Relaxed structures: amorphous Ge40Sb29Se31

A learned potential made each cell by melting and quenching, and DFT then relaxed it at 0 K.

A cell of the glass, with its volume free (Ge39Sb28Se30), relaxed in r2SCAN+rVV10:
97
Lattice="13.9038 0 0 0 13.9038 0 0 0 13.9038" pbc="T T T"
Ge 9.037 6.973 0.106
Se 10.684 12.799 0.213
Ge 7.047 3.402 0.3
Se 11.514 7.143 0.385
Ge 6.567 7.847 0.782
Ge 3.314 11.931 0.784
Ge 7.738 1.189 1.227
Sb 7.63 10.3 1.329
Se 3.852 8.018 1.387
Ge 8.426 5.006 1.511
Se 1.256 5.109 1.457
Ge 3.604 5.605 1.471
Ge 13.668 0.088 1.658
Sb 3.734 1.832 1.663
Ge 2.154 13.629 2.129
Se 12.353 10.103 2.154
Sb 10.592 3.853 2.412
Ge 5.815 0.355 2.494
Sb 5.34 11.575 2.497
Se 9.536 1.511 2.789
Se 13.321 2.021 3.079
Se 1.714 9.723 3.084
Ge 12.629 12.259 3.192
Ge 1.114 3.718 3.409
Ge 7.091 5.514 3.504
Ge 4.646 5.008 3.594
Sb 11.323 8.291 3.836
Ge 4.001 8.879 3.801
Se 8.685 12.129 4.06
Se 7.282 7.768 4.281
Sb 3.43 2.782 4.387
Ge 0.742 11.47 4.419
Se 6.299 1.226 4.701
Sb 2.492 13.411 4.792
Se 13.586 4.734 5.043
Sb -0.001 7.368 4.957
Ge 10.931 12.369 5.007
Se 3.567 6.617 5.058
Se 7.879 4.404 5.505
Sb 4.699 11.572 5.469
Ge 7.031 13.023 5.601
Sb 11.288 1.028 5.737
Sb 11.224 9.967 6.259
Ge 10.787 6.002 6.388
Ge 7.262 6.57 6.423
Se 13.736 10.739 6.553
Sb 0.116 1.048 6.747
Sb 2.385 9.39 7.083
Ge 4.861 6.488 7.317
Se 12.733 7.284 7.291
Sb 3.061 2.062 7.741
Se 9.112 7.393 7.694
Se 4.993 8.935 7.72
Se 4.379 12.791 7.925
Ge 7.964 13.361 7.885
Ge 9.997 0.851 8.012
Sb 5.929 2.585 8.042
Sb 1.919 4.709 7.964
Se 8.75 11.13 8.159
Ge 13.547 3.245 8.374
Ge 11.295 4.486 8.392
Se 9.311 3.073 8.618
Ge 2.493 11.526 8.736
Sb 0.202 13.048 8.957
Se 1.409 8.125 9.144
Sb 6.396 0.275 9.912
Se 12.315 10.108 9.881
Se 5.945 4.238 10.047
Ge 10.197 11.317 10.117
Sb 3.772 7.854 10.206
Sb 10.953 0.031 10.346
Sb 2.111 0.846 10.29
Sb 11.382 6.344 10.411
Sb 7.471 8.027 10.458
Ge 2.373 4.313 10.584
Se 0.348 2.765 10.843
Ge 3.538 10.55 10.809
Ge 8.631 0.905 11.305
Ge 5.422 12.078 11.52
Sb 4.41 2.812 11.611
Ge 9.046 6.159 11.647
Ge 9.087 9.848 11.763
Se 2.355 6.233 11.997
Sb 8.72 3.457 12.125
Ge 12.781 10.352 12.277
Se 0.38 12.342 12.313
Se 5.756 8.486 12.413
Sb 12.727 5.367 12.744
Ge 2.108 10.7 12.843
Ge 7.434 11.336 12.811
Se 0.62 8.872 13.084
Se 4.346 13.532 13.146
Sb 5.093 5.099 13.199
Ge 12.539 0.432 13.262
Ge 8.494 13.511 13.358
Sb 11.171 3.082 13.62
Ge 10.749 10.06 13.841

A cell of the glass, with its volume free (Ge41Sb30Se32), relaxed in r2SCAN+rVV10:
103
Lattice="14.1859 0 0 0 14.1859 0 0 0 14.1859" pbc="T T T"
Se 0.914 1.883 0.149
Ge 10.437 12.583 0.239
Se 2.905 9.899 0.349
Sb 5.256 2.27 0.468
Sb 8.189 13.922 0.743
Ge 0.306 13.809 0.82
Sb 9.164 4.267 0.874
Se 10.282 10.293 1.074
Sb 6.257 11.473 1.063
Sb 5.681 5.042 1.245
Ge 13.625 6.26 1.286
Se 2.963 5.368 1.461
Sb 5.27 8.661 1.62
Ge 12.163 13.651 1.69
Ge 9.172 1.83 2.026
Ge 2.58 1.983 2.054
Se 13.2 4.182 2.398
Ge 8.34 10.607 2.468
Se 2.024 13.596 2.556
Se 11.422 1.438 2.751
Se 13.3 8.049 2.898
Sb 10.595 7.846 3.152
Se 7.546 8.525 3.267
Se 12.838 12.094 3.34
Sb 8.09 5.167 3.436
Se 5.22 12.321 3.478
Ge 0.883 3.104 3.636
Se 5.669 1.897 3.795
Se 1.621 10.068 3.962
Ge 7.982 2.585 4.085
Se 9.392 11.859 4.216
Sb 10.898 5.204 4.432
Ge 0.383 13.338 4.389
Sb 2.097 7.56 4.713
Se 2.464 4.354 5.005
Ge 13.65 6.498 5.105
Sb 4.798 10.309 5.223
Ge 5.79 14.046 5.179
Ge 14.141 1.401 5.346
Sb 10.87 9.852 5.308
Sb 5.791 6.155 5.758
Se 11.911 0.782 6.02
Sb 0.921 11.354 6.077
Sb 3.514 12.532 6.5
Sb 8.596 2.707 6.749
Sb 8.11 13.108 6.716
Se 9.803 5.205 6.895
Ge 8.823 9.102 6.868
Ge 6.907 10.698 6.897
Se 12.796 7.994 6.973
Se 2.726 8.522 7.074
Se 1.513 1.497 7.201
Sb 5.906 3.574 7.176
Ge 1.653 3.917 7.246
Ge 7.952 6.809 7.15
Se 13.471 4.36 7.254
Ge 4.335 6.903 7.909
Sb 10.351 12.045 8.314
Ge 12.119 14.111 8.265
Sb 6.78 0.726 8.636
Ge 13.278 6.318 8.639
Ge 2.961 5.158 9.039
Se 9.535 9.352 9.137
Ge 5.954 10.556 9.189
Sb 3.568 11.713 9.218
Se 11.733 2.04 9.34
Sb 0.159 13.08 9.398
Sb 13.485 10.266 9.5
Ge 5.661 8.132 9.68
Sb 4.174 0.35 9.823
Sb 8.011 6.916 9.826
Sb 6.851 4.219 9.912
Ge 1.144 6.546 10
Ge 4.373 3.329 10.188
Se 11.385 6.014 10.164
Sb 1.796 9.079 10.525
Sb 8.761 1.454 10.628
Ge 9.221 12.973 10.586
Se 0.766 2.981 10.905
Ge 7.003 11.871 11.027
Ge 12.845 1.811 11.431
Ge 13.189 13.525 11.734
Sb 11.771 9.778 11.779
Se 4.667 7.75 11.853
Ge 5.646 13.801 11.938
Ge 0.619 5.17 11.955
Ge 11.062 12.31 12.059
Ge 12.381 5.287 12.211
Ge 2.339 1.104 12.321
Ge 3.016 11.483 12.555
Se 3.72 3.188 12.668
Ge 7.238 1.267 12.901
Se 7.665 10.444 12.873
Se 11.573 3.149 12.976
Ge 7.233 4.828 13.158
Ge 1.34 8.628 13.193
Ge 0.614 12.23 13.156
Se 8.37 7.059 13.327
Ge 6.417 8.368 13.378
Se 3.977 13.501 13.719
Ge 1.464 6.255 14.043
Se 11.768 6.757 14.007
Sb 13.464 10.078 14.064

A cell of the glass, with its volume free (Ge39Sb28Se30), relaxed in r2SCAN+rVV10:
97
Lattice="13.8709 0 0 0 13.8709 0 0 0 13.8709" pbc="T T T"
Se 8.949 7.663 0.143
Sb 10.447 11.668 0.169
Se 13.429 4.619 0.263
Ge 9.483 3.585 0.353
Se 12.125 1.079 0.665
Sb 3.916 10.619 0.748
Sb 7.657 11.381 0.672
Se 4.945 2.306 0.881
Ge 1.452 3.261 0.861
Ge 1.808 13.423 1.199
Se 0.428 11.455 1.412
Se 5.561 8.684 1.47
Ge 4.589 6.139 1.619
Ge 11.693 3.494 1.696
Se 2.287 7.058 1.67
Ge 0.346 1.354 1.939
Sb 7.446 4.574 1.852
Ge 3.521 3.771 2.212
Sb 7.786 0.265 2.279
Se 11.206 6.53 2.342
Se 10.363 10.32 2.432
Sb 10.719 0.262 2.774
Sb 3.952 13.438 2.886
Sb 8.767 6.804 3.237
Se 0.187 8.573 3.623
Sb 12.024 11.727 3.82
Sb 8.118 2.653 3.924
Ge 3.585 2.034 4.043
Se 3.358 9.72 4.329
Ge 11.356 2.624 4.365
Se 1.273 4.834 4.362
Ge 12.242 7.231 4.409
Sb 13.642 1.034 4.496
Se 7.22 10.425 4.528
Ge 7.748 12.791 4.649
Sb 2.24 12.136 4.828
Sb 5.235 6.288 4.921
Ge 5.759 2.237 5.21
Se 9.623 5.202 5.227
Ge 12.745 4.937 5.338
Se 10.839 8.969 5.42
Ge 1.653 2.641 5.521
Ge 1.601 8.425 5.535
Ge 2.731 6.197 5.843
Ge 5.316 10.115 5.927
Sb 10.175 12.733 5.872
Ge 10.558 1.447 6.605
Ge 6.01 4.291 6.57
Ge 4.202 12.212 6.702
Sb 6.29 13.865 6.652
Ge 5.418 7.923 7.113
Ge 8.233 5.18 7.154
Se 0.714 9.62 7.353
Ge 12.157 8.699 7.462
Se 13.515 5.544 7.571
Se 13.511 13.003 7.601
Sb 8.043 7.769 7.705
Sb 8.67 11.325 8.024
Ge 12.608 1.327 8.143
Ge 2.808 5.152 8.144
Sb 8.426 1.556 8.346
Sb 1.088 2.998 8.3
Ge 11.388 6.455 8.372
Se 2.943 1.148 8.705
Se 5.041 4.481 8.753
Sb 9.879 4.058 8.924
Se 10.89 10.197 9.064
Sb 3.29 11.251 9.056
Ge 1.417 13.206 9.181
Ge 4.116 8.413 9.303
Se 2.249 6.87 9.723
Se 9.089 13.304 9.7
Ge 8.032 7.247 10.334
Se 7.096 10.502 10.381
Sb 5.55 12.6 10.402
Se 12.244 7.1 10.542
Ge 10.27 8.408 10.767
Sb 12.248 1.57 10.895
Ge 8.406 4.844 11.01
Sb 0.27 3.71 11.071
Ge 6.019 8.423 11.236
Ge 7.012 2.662 11.279
Ge 0.219 13.537 11.301
Se 13.031 11.377 11.419
Sb 2.791 9.499 12.229
Se 10.333 4.895 12.449
Ge 2.285 2.576 12.484
Ge 4.715 3.285 12.528
Sb 2.532 13.782 12.55
Se 4.636 5.757 12.888
Se 8.452 1.731 13.029
Sb 2.111 6.755 12.995
Ge 10.652 9.191 13.092
Ge 0.36 10.263 13.16
Sb 5.496 12.719 13.292
Ge 7.058 9.047 13.459
Se 12.842 8.431 13.845

A cell of the glass, with its volume free (Ge41Sb30Se32), relaxed in r2SCAN+rVV10:
103
Lattice="14.1933 0 0 0 14.1933 0 0 0 14.1933" pbc="T T T"
Sb 3.55 5.38 0.129
Sb 12.072 5.702 0.22
Ge 8.213 9.07 0.174
Se 5.98 1.823 0.486
Sb 4.366 8.198 0.467
Ge 3.808 11.655 0.878
Se 0.901 2.773 1.008
Se 6.336 12.089 0.984
Sb 10.137 12.582 0.989
Ge 11.941 0.332 1.409
Ge 12.785 9.152 1.717
Se 10.148 8.891 1.829
Sb 0.151 13.481 1.921
Sb 1.956 8.524 1.98
Sb 8.394 1.379 2.449
Ge 2.363 5.915 2.467
Ge 10.671 6.563 2.478
Sb 7.318 4.072 2.663
Sb 11.086 2.363 2.934
Sb 0.208 4.39 2.938
Se 3.318 12.878 2.992
Ge 13.478 11.209 3.117
Se 5.933 7.168 3.381
Sb 6.923 10.864 3.419
Se 3.702 2.154 3.498
Se 12.659 7.447 3.613
Ge 0.144 0.522 4.294
Ge 4.063 5.914 4.268
Ge 2.847 9.473 4.316
Ge 5.217 3.727 4.436
Ge 4.452 11.335 4.391
Se 11.446 11.587 4.386
Sb 9.365 5.08 4.523
Sb 7.108 0.741 4.916
Sb 1.593 2.737 4.926
Ge 0.802 10.677 4.994
Ge 12.078 1.148 5.054
Ge 7.349 6.73 5.307
Sb 8.328 12.429 5.48
Se 7.774 9.055 5.839
Sb 11.186 9.069 5.843
Ge 3.128 7.568 5.854
Ge 0.831 13.015 5.935
Se 12.24 3.203 6.34
Sb 0.63 6.709 6.279
Sb 8.786 2.609 6.398
Ge 11.196 13.379 6.392
Ge 6.277 3.446 6.713
Ge 4.27 12.125 6.755
Sb 2.908 0.195 6.897
Sb 13.859 9.36 7.002
Se 6.092 5.883 7.307
Ge 6.601 12.11 7.539
Ge 2.55 10.492 7.563
Se 13.317 13.013 7.631
Se 10.491 6.8 7.65
Ge 6.474 9.623 7.817
Se 10.458 10.579 8.048
Ge 9.435 0.595 8.068
Sb 4.123 8.377 8.197
Se 5.288 2.028 8.425
Se 2.308 3.722 8.542
Sb 13.249 2.23 8.617
Ge 0.995 5.696 8.724
Ge 9.907 8.549 9.046
Sb 7.218 13.933 9.42
Ge 7.534 5.943 9.524
Ge 2.602 13.875 9.612
Sb 12.855 4.924 9.822
Se 7.573 8.548 9.782
Se 2.121 11.472 9.754
Ge 10.918 1.369 9.864
Se 14.158 8.463 10.239
Se 11.552 13.311 10.518
Ge 5.465 3.283 10.563
Se 5.296 5.667 10.615
Se 0.652 0.668 10.721
Sb 2.266 7.337 10.654
Ge 1.945 2.739 10.783
Ge 14.149 10.856 10.941
Sb 9.215 12.247 10.993
Se 7.744 2.897 11.076
Se 10.996 8.36 11.237
Se 5.144 10.503 11.506
Sb 4.622 13.551 11.646
Ge 0.278 4.242 11.789
Ge 10.139 1.676 12.322
Sb 10.105 5.694 12.288
Sb 3.962 2.146 12.419
Ge 3.404 9.28 12.398
Ge 9.898 10.093 12.619
Ge 1.418 6.13 12.888
Se 1.315 10.399 13.013
Ge 8.976 13.828 13.133
Se 12.395 1.137 13.296
Se 8.042 6.871 13.341
Ge 7.054 3.791 13.389
Sb 13.658 7.959 13.455
Ge 6.567 13.947 13.615
Ge 13.327 3.356 13.727
Se 11.814 11.177 13.672
Se 2.936 13.511 13.663
Se 9.496 3.424 13.967

A cell of the glass, with its volume free (Ge39Sb28Se30), relaxed in r2SCAN+rVV10:
97
Lattice="13.8977 0 0 0 13.8977 0 0 0 13.8977" pbc="T T T"
Ge 10.398 7.683 0.263
Sb 4.795 7.367 0.461
Ge 7.312 0.098 0.929
Ge 6.463 3.442 0.988
Sb 0.012 9.887 1.101
Ge 3.607 10.461 1.108
Ge 6.835 5.851 1.16
Sb 10.854 1.608 1.311
Se 3.441 12.817 1.707
Se 13.546 3.545 1.865
Sb 12.468 7.453 1.932
Se 8.138 9.323 1.93
Ge 8.292 2.078 2.057
Sb 10.033 11.175 2.094
Ge 5.921 10.361 2.194
Se 2.157 9.145 2.541
Se 4.78 2.748 2.568
Ge 0.389 1.201 2.665
Sb 5.855 12.948 2.82
Ge 1.778 4.433 3.271
Se 9.838 5.156 3.271
Ge 7.521 5.87 3.528
Se 12.083 0.482 3.651
Se 8.84 12.572 3.954
Se 4.434 6.183 4.234
Se 11.467 9.177 4.23
Ge 5.997 3.912 4.286
Se 8.024 2.062 4.501
Ge 5.794 9.62 4.477
Se 0.411 5.974 4.694
Se 1.361 2.329 4.764
Sb 3.579 0.859 5.012
Se 0.431 11.858 5.09
Ge 9.674 3.78 5.205
Ge 6.345 7.346 5.233
Sb 3.486 10.439 5.419
Ge 7.514 11.111 5.404
Sb 10.023 7.704 5.864
Ge 12.571 10.52 5.884
Ge 12.506 0.881 6.058
Se 4.809 2.835 6.246
Ge 3.344 5.138 6.405
Ge 11.711 3.197 6.516
Ge 13.265 5.091 6.651
Se 6.636 12.943 6.682
Se 8.368 5.047 6.787
Ge 9.002 9.937 6.925
Sb 10.138 0.128 7.068
Sb 3.359 8.169 7.169
Se 13.764 8.847 7.214
Ge 10.818 11.49 7.32
Ge 0.321 13.037 7.298
Se 2.798 13.867 7.424
Ge 12.077 7.113 7.563
Ge 5.95 7.492 7.775
Sb 4.538 11.642 7.828
Sb 1.37 4.067 8.167
Se 5.059 5.261 8.244
Sb 8.19 2.915 8.317
Ge 10.783 3.095 8.833
Sb 7.504 9.741 9.088
Ge 0.04 10.619 9.145
Se 2.743 9.689 9.192
Se 11.303 0.77 9.366
Se 11.346 11.121 9.546
Sb 0.606 1.876 9.994
Ge 11.655 7.191 10.011
Sb 1.364 6.103 10.198
Ge 9.402 8.178 10.346
Sb 7.934 12.288 10.545
Sb 7.005 4.155 10.565
Sb 5.312 1.25 10.712
Ge 11.438 4.706 10.705
Ge 13.272 8.993 11.032
Se 5.322 12.575 11.079
Ge 2.958 2.412 11.243
Ge 13.789 4.144 11.233
Sb 3.851 5.068 11.336
Ge 7.94 6.516 11.421
Sb 8.632 2.021 11.735
Sb 5.816 8.117 11.703
Se 1.664 12.336 11.681
Sb 3.136 10.247 12.291
Ge 9.857 9.363 12.452
Se 11.977 10.49 12.535
Se 13.028 0.9 12.834
Sb 7.534 10.63 12.84
Sb 1.146 8.248 12.922
Sb 10.377 3.836 13.103
Ge 6.407 1.66 13.154
Se 12.379 6.436 13.345
Ge 0.229 2.957 13.452
Se 2.472 1.942 13.616
Ge 8.807 5.913 13.64
Sb 9.63 13.119 13.847
Ge 1.156 13.46 13.822
Se 3.329 5.256 13.892

A cell of the glass, with its volume free (Ge41Sb30Se32), relaxed in r2SCAN+rVV10:
103
Lattice="14.1869 0 0 0 14.1869 0 0 0 14.1869" pbc="T T T"
Sb 6.028 1.277 0.116
Ge 3.336 1.076 0.249
Ge 0.907 9.375 0.22
Se 13.433 14.055 0.205
Ge 14.067 2.128 0.81
Sb 3.186 4.606 0.893
Se 10.956 10.137 1.14
Ge 5.483 11.373 1.339
Sb 11.669 3.276 1.451
Ge 11.802 6.023 1.635
Se 1.244 11.356 1.683
Se 0.908 5.423 1.908
Se 6.165 3.115 2.005
Ge 7.123 9.616 2.02
Ge 3.333 10.288 1.95
Ge 9.005 11.287 2.01
Se 9.475 6.487 2.152
Ge 0.886 7.841 2.296
Se 6.039 13.303 2.683
Sb 3.104 0.175 2.754
Se 11.627 13.748 2.779
Ge 9.153 13.758 2.969
Se 0.856 1.665 3.052
Sb 4.465 6.411 3.134
Ge 12.88 7.54 3.29
Ge 11.708 9.683 3.359
Ge 4.643 2.219 3.602
Se 9.122 2.628 3.626
Sb 11.665 2.346 4.219
Ge 2.412 7.779 4.193
Sb 12.966 11.941 4.224
Sb 6.204 8.472 4.361
Sb 3.768 10.104 4.607
Sb 0.958 4.038 4.66
Se 9.795 9.122 4.741
Sb 3.864 4.295 5.056
Ge 5.452 12.82 5.109
Se 5.904 1.235 5.497
Ge 9.249 13.328 5.469
Ge 12.993 6.798 5.625
Ge 13.886 0.319 5.74
Ge 7.916 2.619 5.696
Sb 7.226 5.198 5.734
Se 1.911 13.237 5.802
Se 1.225 6.555 6.048
Se 7.449 11.845 6.114
Ge 11.289 12.174 6.256
Sb 11.932 4.422 6.373
Se 0.194 10.106 6.521
Ge 2.985 1.264 6.666
Ge 10.533 9.918 6.899
Se 0.664 2.369 6.952
Ge 8.992 0.971 7.144
Sb 9.685 5.969 7.086
Se 4.535 7.329 7.068
Ge 12.617 8.637 7.23
Se 4.106 10.884 7.788
Se 12.806 13.339 7.809
Ge 5.845 5.581 8.054
Ge 2.201 12.408 8.114
Se 10.834 1.975 8.192
Sb 8.428 8.941 8.337
Se 4.597 3.638 8.715
Ge 14.099 11.339 8.677
Se 3.518 0.114 8.838
Ge 3.765 8.731 8.847
Sb 7.325 14.085 8.943
Sb 8.836 4.16 9.308
Sb 2.089 4.423 9.258
Sb 12.987 5.347 9.697
Sb 12.876 8.278 9.877
Sb 10.075 13.331 9.862
Ge 1.595 8.331 9.979
Sb 6.977 10.906 9.96
Sb 7.188 6.385 10.209
Ge 7.642 2.024 10.537
Ge 10.177 8.605 10.46
Se 0.014 0.523 10.622
Se 5.339 8.899 10.71
Sb 2.242 1.931 10.928
Ge 10.731 4.752 11.021
Ge 2.158 6.255 11.24
Sb 2.458 10.482 11.361
Sb 9.362 11.067 11.548
Ge 9.624 1.105 11.719
Sb 5.353 2.616 11.756
Se 11.408 2.714 12.096
Ge 5.801 5.239 12.193
Se 0.051 11.132 12.246
Ge 10.275 6.87 12.3
Sb 14.121 5.264 12.394
Ge 0.636 13.467 12.573
Se 3.019 13.429 12.889
Ge 3.729 6.355 13.113
Se 6.097 12.168 13.311
Ge 1.77 2.858 13.543
Sb 12.565 7.42 13.574
Sb 3.69 9.048 13.639
Se 7.566 4.651 13.712
Se 9.42 0.189 13.928
Ge 8.469 12.152 13.877
Se 7.089 8.508 14.037
Ge 8.646 6.724 14.149
